Relaxed point defects in Zr7N8 (P-1)

Each is one defect in a periodic cell, named by the atoms that it adds and removes. Nearby atoms may have rearranged, and its site needn't be the most stable one. Unless it was free, the lattice is the bulk crystal's, which may come from another functional.

One interstitial N atom (N41Zr35), relaxed in r2SCAN with the lattice free:
76
Lattice="4.6344 -5.846 6.181 7.4597 0.3287 -6.1833 8.3401 5.2261 6.189" pbc="T T T"
N 8.475 -0.562 -4.313
Zr 9.211 1.415 -3.877
Zr 9.366 -1.22 -2.315
N 10.112 0.813 -1.87
N 4.572 0.859 -1.876
Zr 11.164 2.955 -1.637
N 7.498 -0.647 -1.053
Zr 8.288 1.416 -0.84
N 10.252 -2.04 -0.403
Zr 5.562 0.017 0.008
Zr 11.174 0.006 0.02
N 12.994 -3.487 0.382
N 7.44 -3.448 0.398
N 6.487 2.076 0.401
N 12.063 2.091 0.366
Zr 2.881 -1.451 0.813
Zr 8.461 -1.411 0.823
Zr 13.125 4.15 0.833
Zr 14.098 -1.351 0.855
N 3.665 0.628 1.021
N 14.808 0.746 1.012
N 10.196 -4.845 1.066
N 9.246 0.689 1.06
Zr 5.604 -2.835 1.595
Zr 11.172 -2.836 1.583
Zr 10.246 2.703 1.578
Zr 15.81 2.67 1.577
N 6.59 -0.825 1.881
N 12.194 -0.827 1.875
Zr 8.341 -4.325 2.338
Zr 7.403 1.206 2.317
Zr 12.974 1.229 2.337
N 14.681 -2.637 2.613
N 3.689 -2.303 2.691
N 9.265 -2.298 2.703
N 8.334 3.238 2.682
N 13.908 3.239 2.704
N 15.276 -1.421 2.864
N 6.543 -3.518 3.483
N 12.082 -3.533 3.499
N 5.604 2.028 3.469
N 11.186 2.014 3.467
N 16.756 2.023 3.484
Zr 13.103 -1.476 3.824
Zr 12.092 4.057 3.848
Zr 7.453 -1.482 3.859
N 8.267 0.547 4.289
N 13.827 0.604 4.332
Zr 4.629 -3.001 4.587
Zr 10.207 -2.98 4.586
Zr 9.27 2.55 4.575
Zr 14.839 2.556 4.582
N 5.637 -0.981 5.141
N 11.224 -0.965 5.096
N 10.258 4.56 5.103
N 16.819 -0.949 5.173
Zr 6.388 1.135 5.341
Zr 11.973 1.122 5.346
Zr 7.328 -4.432 5.357
Zr 17.556 1.121 5.375
N 8.371 -2.356 5.779
N 13.959 -2.356 5.766
N 7.429 3.16 5.777
N 13.013 3.188 5.782
Zr 9.304 -0.28 6.152
Zr 14.868 -0.269 6.201
N 10.198 1.756 6.578
Zr 12.189 -1.702 6.987
N 12.952 0.375 7.247
Zr 9.269 -3.082 7.81
N 10.367 -1.13 8.012
N 15.876 -1.134 8.061
Zr 11.124 0.878 8.512
Zr 11.192 -1.794 10.023
N 11.979 0.234 10.48
Zr 12.964 -0.631 12.304
